Relaxed structures from a DFT study of the aqueous cleavage of the Ge-H bond of GeH(GeH3)2-H (a cluster model of germanium) by HO2⁻ (keeping its O-O bond); 3 further explicit waters

They can include metastable forms and fragments. Learned potentials proposed many of the starting structures.

The reactants' complex (3 Ge, 15 H and 5 O atoms, charge -1, singlet), relaxed in B3LYP-D4 in a continuum of water:
23
pbc="F F F"
Ge 1.591 0.019 2.117
Ge 2.323 1.058 0.039
Ge 0.557 2.105 -1.271
H 3.378 2.138 0.38
O -1.164 -1.118 -0.173
O -1.406 -2.229 0.747
O -3.164 -1.282 -1.881
O 0.727 -2.039 -1.754
O -2.139 0.94 1.142
H 0.447 0.816 2.777
H 2.761 -0.043 3.124
H 1.107 -1.428 1.887
H 3.044 -0.005 -0.823
H -0.201 3.141 -0.416
H -0.453 1.078 -1.812
H 1.179 2.848 -2.474
H -0.672 -2.141 1.38
H -3.908 -0.834 -1.454
H -2.411 -1.221 -1.214
H 0.026 -1.658 -1.137
H 1.539 -1.559 -1.535
H -1.421 1.248 1.715
H -1.741 0.162 0.638

The products' complex (3 Ge, 15 H and 5 O atoms, charge -1, singlet), relaxed in B3LYP-D4 in a continuum of water:
23
pbc="F F F"
Ge -1.126 -1.986 1.655
Ge 0.849 -0.8 0.838
Ge 1.444 -1.261 -1.493
H 3.254 1.23 -0.207
O 0.605 1.015 1.064
O -0.535 1.484 0.268
O -2.534 1.51 1.959
O -1.847 0.094 -1.597
O 0.676 2.919 -1.566
H -1.408 -1.628 3.129
H -0.873 -3.506 1.56
H -2.381 -1.655 0.824
H 2.055 -1.019 1.784
H 0.472 -2.283 -2.115
H 1.414 0.029 -2.334
H 2.87 -1.85 -1.56
H -1.763 1.489 1.305
H -2.956 0.644 1.866
H 3.983 1.079 -0.363
H -2.23 -0.677 -1.155
H -1.303 0.536 -0.886
H 0.204 2.369 -0.862
H 1.13 2.264 -2.116

An intermediate (3 Ge, 15 H and 5 O atoms, charge -1, singlet), relaxed in B3LYP-D4 in a continuum of water:
23
pbc="F F F"
Ge 0.453 2.741 -1.479
Ge -0.616 1.767 0.493
Ge 0.852 0.573 2.036
H -1.613 -1.874 1.593
O -1.783 0.538 -0.297
O -2.677 -0.018 0.707
O -0.408 -3.405 0.107
O 2.25 -0.503 -1.619
O -0.362 -1.348 -1.75
H 0.175 1.856 -2.707
H -0.11 4.153 -1.741
H 1.972 2.843 -1.256
H -1.557 2.751 1.226
H 0.109 0.137 3.313
H 1.451 -0.666 1.347
H 2.004 1.522 2.434
H -2.154 -0.878 1.093
H -0.893 -2.794 0.758
H 0.468 -3.534 0.503
H 2.379 -0.248 -0.693
H 1.302 -0.787 -1.661
H -0.9 -0.691 -1.249
H -0.343 -2.136 -1.158

A reactant or product on its own (3 Ge, 8 H and 2 O atoms, singlet), relaxed in B3LYP-D4 in a continuum of water:
13
pbc="F F F"
O 2.73 0.667 0.381
O 1.889 -0.401 -0.136
Ge 0.207 0.304 -0.579
Ge -0.759 1.21 1.474
Ge -0.892 -1.672 -1.502
H 2.639 0.558 1.346
H 0.517 1.394 -1.629
H -0.814 0.102 2.542
H -2.191 1.698 1.179
H 0.073 2.391 2.009
H -1.091 -2.717 -0.39
H -2.265 -1.254 -2.059
H -0.043 -2.28 -2.635
